Relaxed surfaces of CaPd6Sb4 (P-6m2)

Miller indices refer to the conventional cell with roughly a = 7.8 Å, c = 4.2 Å. A slab's termination, or an adsorbate's site, needn't be the most stable one. Unless it was free, the lattice is the bulk crystal's, which may come from another functional.

A (10-11) slab (3 Ca, 18 Pd and 12 Sb atoms), relaxed in r2SCAN with the first 13 atoms held:
33
Lattice="7.7153 0 0 3.8576 7.8782 0 0 0 25.4728" pbc="T T F"
Sb 7.715 1.2 10.883
Pd 3.858 4.871 11.05
Ca 7.715 4.423 11.33
Pd 7.715 7.831 11.662
Sb 5.553 6.587 12.439
Sb 9.877 6.587 12.439
Sb 3.858 2.534 12.51
Pd 1.471 1.366 13.24
Pd 6.244 1.366 13.24
Pd 2.351 4.377 13.819
Pd 5.364 4.377 13.819
Sb 7.715 3.411 14.423
Pd 3.858 7.083 14.59
Pd 3.858 2.79 7.808
Ca 7.715 2.345 8.042
Pd 7.715 5.728 8.694
Sb 3.858 0.42 8.787
Sb 2.246 4.539 8.836
Sb 5.47 4.539 8.836
Pd 5.405 7.126 9.788
Pd 10.025 7.126 9.788
Pd 2.335 2.226 10.264
Pd 5.38 2.226 10.264
Ca 7.715 6.683 14.82
Pd 3.858 2.142 15.149
Sb 1.742 0.906 16.078
Sb 5.973 0.906 16.078
Sb 3.858 4.617 16.131
Pd 6.263 3.516 16.629
Pd 9.167 3.516 16.629
Pd 5.659 6.32 16.834
Pd 9.772 6.32 16.834
Sb 7.715 5.305 18.044

A (10-11) slab (3 Ca, 18 Pd and 12 Sb atoms), relaxed in r2SCAN with the first 13 atoms held:
33
Lattice="7.7153 0 0 3.8576 7.8782 0 0 0 25.3085" pbc="T T F"
Ca 7.715 4.423 10.718
Pd 7.715 7.831 11.05
Sb 5.553 6.587 11.827
Sb 9.877 6.587 11.827
Sb 3.858 2.534 11.898
Pd 1.471 1.366 12.628
Pd 6.244 1.366 12.628
Pd 2.351 4.377 13.208
Pd 5.364 4.377 13.208
Sb 7.715 3.411 13.811
Pd 3.858 7.083 13.979
Ca 7.715 6.634 14.258
Pd 3.858 2.165 14.59
Sb 2.338 4.476 8.235
Sb 5.377 4.476 8.235
Pd 7.715 5.703 8.183
Sb 3.858 0.414 8.27
Pd 5.411 7.066 9.231
Pd 10.02 7.066 9.231
Pd 2.399 2.235 9.692
Pd 5.316 2.235 9.692
Sb 7.715 1.272 10.1
Pd 3.858 4.871 10.516
Sb 1.725 0.907 15.351
Sb 5.99 0.907 15.351
Sb 3.858 4.721 15.56
Pd 6.22 3.608 16.038
Pd 9.21 3.608 16.038
Pd 5.641 6.441 16.436
Pd 9.789 6.441 16.436
Pd 7.715 1.501 17.151
Ca 3.858 0.706 17.594
Sb 7.715 5.291 17.584

A (20-21) slab (4 Ca, 24 Pd and 16 Sb atoms), relaxed in r2SCAN with the first 22 atoms held:
44
Lattice="7.7153 0 0 3.8576 10.6927 0 0 0 24.3592" pbc="T T F"
Sb 3.858 1.867 10.118
Pd 7.715 9.843 10.172
Pd 3.858 6.848 10.575
Pd 2.351 4.04 10.743
Pd 5.364 4.04 10.743
Ca 7.715 6.518 10.988
Pd 1.471 1.006 11.194
Pd 6.244 1.006 11.194
Sb 5.553 8.927 11.317
Sb 9.877 8.927 11.317
Sb 7.715 3.328 11.633
Sb 3.858 5.126 12.726
Pd 3.858 2.409 12.78
Pd 3.858 10.106 13.183
Pd 5.364 7.299 13.352
Pd 10.066 7.299 13.352
Ca 7.715 9.776 13.596
Pd 6.244 4.265 13.802
Pd 9.187 4.265 13.802
Sb 1.696 1.493 13.925
Sb 6.02 1.493 13.925
Sb 7.715 6.587 14.241
Sb 7.715 9.391 7.358
Pd 7.715 6.855 8.12
Pd 3.858 3.549 8.177
Pd 2.41 0.756 8.257
Pd 5.305 0.756 8.257
Ca 7.715 3.228 8.451
Sb 2.267 5.697 8.609
Sb 5.448 5.697 8.609
Pd 5.424 8.504 8.676
Pd 10.007 8.504 8.676
Sb 7.715 0.048 8.8
Pd 3.858 5.645 15.403
Sb 3.858 8.36 15.435
Pd 7.715 2.796 15.63
Pd 5.647 10.246 15.649
Pd 9.783 10.246 15.649
Ca 3.858 2.24 16.119
Pd 6.25 7.433 16.246
Pd 9.18 7.433 16.246
Sb 6.021 4.736 16.566
Sb 9.41 4.736 16.566
Sb 7.715 9.59 17.099

A (10-10) slab (4 Ca, 24 Pd and 16 Sb atoms), relaxed in r2SCAN with the first 16 atoms held:
44
Lattice="4.174 0 0 0 15.4305 0 0 0 28.3832" pbc="T T F"
Sb 0 0 12.452
Sb 0 7.715 12.452
Sb 2.087 3.858 12.722
Sb 2.087 11.573 12.722
Pd 0 2.386 13.83
Pd 0 5.329 13.83
Pd 0 10.102 13.83
Pd 0 13.044 13.83
Pd 2.087 0 14.192
Pd 2.087 7.715 14.192
Sb 2.087 2.162 15.658
Sb 2.087 5.553 15.658
Sb 2.087 9.877 15.658
Sb 2.087 13.268 15.658
Pd 0 3.858 16.378
Pd 0 11.573 16.378
Pd 2.087 11.573 8.024
Sb 2.087 1.586 8.896
Sb 2.087 6.13 8.896
Sb 2.087 9.17 8.923
Sb 2.087 13.976 8.923
Pd 0 0.041 9.776
Pd 0 7.675 9.776
Ca 0 3.858 10.237
Ca 0 11.573 10.175
Pd 2.087 1.509 11.548
Pd 2.087 6.206 11.548
Pd 2.087 9.203 11.563
Pd 2.087 13.943 11.563
Ca 0 0.013 17.111
Ca 0 7.702 17.111
Pd 2.087 9.95 18.231
Pd 2.087 13.196 18.231
Pd 2.087 2.309 18.29
Pd 2.087 5.407 18.29
Sb 0 11.573 19.038
Sb 0 3.858 19.07
Sb 2.087 7.79 19.788
Sb 2.087 15.356 19.788
Pd 0 1.391 19.947
Pd 0 6.324 19.947
Pd 0 9.285 20.235
Pd 0 13.86 20.235
Pd 2.087 11.573 20.587

A (30-31) slab (6 Ca, 36 Pd and 24 Sb atoms), relaxed in r2SCAN with the first 26 atoms held:
66
Lattice="7.7153 0 0 3.8576 14.1932 0 0 0 27.4778" pbc="T T F"
Pd 3.858 7.339 11.44
Pd 6.244 9.351 12.103
Pd 9.187 9.351 12.103
Sb 7.715 11.714 12.108
Pd 7.715 4.468 12.387
Sb 6.02 6.649 12.734
Sb 9.411 6.649 12.734
Ca 3.858 4.22 12.853
Sb 3.858 13.682 12.853
Pd 1.506 1.739 13.068
Pd 6.209 1.739 13.068
Pd 3.858 11.022 13.405
Sb 3.858 1.203 14.073
Pd 6.244 13.033 14.068
Pd 9.187 13.033 14.068
Pd 7.715 8.151 14.352
Sb 6.02 10.331 14.699
Sb 9.411 10.331 14.699
Sb 7.715 3.171 14.818
Ca 3.858 7.902 14.818
Pd 1.506 5.422 15.033
Pd 6.209 5.422 15.033
Pd 7.715 0.511 15.37
Pd 2.386 2.523 16.033
Pd 5.329 2.523 16.033
Sb 3.858 4.886 16.038
Pd 7.716 13.744 7.893
Pd 3.857 11.085 8.699
Sb 5.341 13.348 8.721
Sb 10.09 13.349 8.721
Sb 3.857 6.366 8.761
Ca 7.716 10.994 8.981
Pd 2.419 8.56 9.275
Pd 5.295 8.559 9.275
Sb 7.715 7.939 9.902
Pd 3.858 4.011 9.969
Pd 1.574 5.738 10.219
Pd 6.141 5.737 10.219
Pd 7.716 0.767 10.364
Sb 1.584 2.989 10.682
Sb 6.132 2.988 10.682
Ca 3.857 0.531 10.777
Sb 3.857 9.971 10.978
Pd 5.366 12.285 11.142
Pd 10.065 12.286 11.143
Pd 7.715 11.904 16.257
Sb 6.016 14.047 16.664
Sb 9.413 14.047 16.663
Sb 7.716 6.826 16.85
Pd 6.142 8.947 16.961
Pd 9.291 8.947 16.962
Ca 3.858 11.483 16.964
Pd 7.715 4.144 17.369
Pd 2.376 6.059 17.849
Pd 5.341 6.06 17.848
Pd 3.857 1.361 18.146
Sb 3.859 8.303 18.214
Sb 7.717 10.61 18.617
Ca 7.716 1.045 18.727
Sb 2.189 3.486 18.67
Sb 5.525 3.486 18.67
Pd 6.123 12.8 18.873
Pd 9.312 12.8 18.872
Pd 5.248 10.235 19.349
Pd 10.186 10.235 19.35
Sb 3.86 12.325 20.26

A (11-21) slab (4 Ca, 24 Pd and 16 Sb atoms), relaxed in r2SCAN with the first 19 atoms held:
44
Lattice="8.772 0 0 -1.4068 8.6585 0 0 0 25.5818" pbc="T T F"
Pd 7.033 4.078 10.679
Sb 3.064 7.455 10.679
Pd 5.266 1.443 11.015
Pd 8.358 1.609 11.785
Sb 0.081 8.481 11.924
Pd 2.678 2.333 12.096
Sb 0.579 4.119 12.096
Ca 5.958 7.005 12.096
Sb 4.965 3.911 12.267
Pd 2.897 5.501 12.406
Pd 2.566 8.58 13.176
Sb 6.457 1.131 13.512
Pd 0.248 6.413 13.512
Pd 7.252 3.778 13.848
Pd 1.572 3.944 14.618
Sb 3.474 2.158 14.757
Ca 0.579 0.681 14.929
Pd 4.664 4.668 14.929
Sb 2.566 6.453 14.929
Pd 7.385 4.001 7.788
Sb 0.936 5.299 7.836
Pd 5.186 2.206 8.152
Pd 1.761 7.741 8.473
Sb 6.973 6.224 9.004
Sb 2.941 1.641 9.236
Sb 7.505 1.796 9.157
Ca 4.024 4.702 9.213
Pd 0.678 0.031 9.394
Pd 5.177 8.028 9.352
Pd 0.996 3.32 9.596
Pd 0.499 6.203 10.483
Sb 6.888 6.219 15.085
Pd 4.859 7.926 15.265
Pd 5.94 2.327 16.067
Pd 3.558 0.068 16.392
Sb -0.324 3.53 16.413
Pd 0.432 6.168 16.516
Pd 3.538 6.375 17.328
Pd 8.267 1.187 17.499
Sb 5.334 4.565 17.636
Pd 6.505 7.016 17.561
Ca 2.596 2.874 17.651
Sb 5.855 0.194 17.877
Sb 0.13 8.32 18.1

A (10-12) slab (6 Ca, 36 Pd and 24 Sb atoms), relaxed in r2SCAN with the first 26 atoms held:
66
Lattice="7.7153 0 0 0 13.9999 0 0 0 27.8744" pbc="T T F"
Ca 3.858 8.867 11.652
Pd 2.351 0.571 12.056
Pd 5.364 0.571 12.056
Sb 0 6.741 12.316
Sb 0 13.484 12.396
Pd 2.386 5.426 12.727
Pd 5.329 5.426 12.727
Pd 3.858 12.08 12.834
Sb 1.696 10.68 13.272
Sb 6.02 10.68 13.272
Pd 3.858 2.993 13.486
Ca 0 2.489 13.644
Pd 1.506 8.193 14.049
Pd 6.209 8.193 14.049
Sb 3.858 0.363 14.308
Sb 3.858 7.106 14.388
Pd 1.471 13.048 14.719
Pd 6.244 13.048 14.719
Pd 0 5.703 14.826
Sb 2.162 4.303 15.264
Sb 5.553 4.303 15.264
Pd 0 10.615 15.478
Ca 3.858 10.111 15.636
Pd 2.351 1.815 16.041
Pd 5.364 1.815 16.041
Sb 0 7.985 16.3
Pd 0 7.976 7.915
Ca 3.858 7.607 7.97
Sb 0 5.35 8.12
Pd 2.386 4.385 9.05
Pd 5.33 4.385 9.05
Sb 1.601 9.603 9.239
Sb 6.115 9.603 9.239
Pd 3.858 10.806 9.452
Ca 0 1.273 9.749
Pd 3.858 1.981 9.753
Pd 1.511 7.045 10.092
Pd 6.205 7.045 10.092
Sb 3.858 13.334 10.08
Sb 3.858 5.944 10.528
Pd 0 4.516 10.755
Pd 1.561 11.894 10.814
Pd 6.154 11.894 10.814
Sb 2.1 3.082 11.34
Sb 5.615 3.082 11.34
Pd 0 9.434 11.494
Sb 0 0.682 16.295
Pd 3.858 13.323 16.746
Pd 2.426 6.639 16.801
Pd 5.29 6.639 16.801
Sb 1.742 11.909 17.349
Sb 5.973 11.909 17.349
Pd 3.858 4.228 17.527
Ca 0 3.722 17.616
Pd 1.733 9.356 17.607
Pd 5.982 9.356 17.607
Sb 3.858 1.459 18.353
Pd 1.436 0.3 18.505
Pd 6.28 0.3 18.505
Pd 0 6.597 18.456
Sb 3.858 8.241 18.597
Pd 2.068 2.946 19.449
Pd 5.648 2.946 19.449
Sb 2.194 5.544 19.381
Sb 5.521 5.544 19.381
Sb 0 1.67 20.362
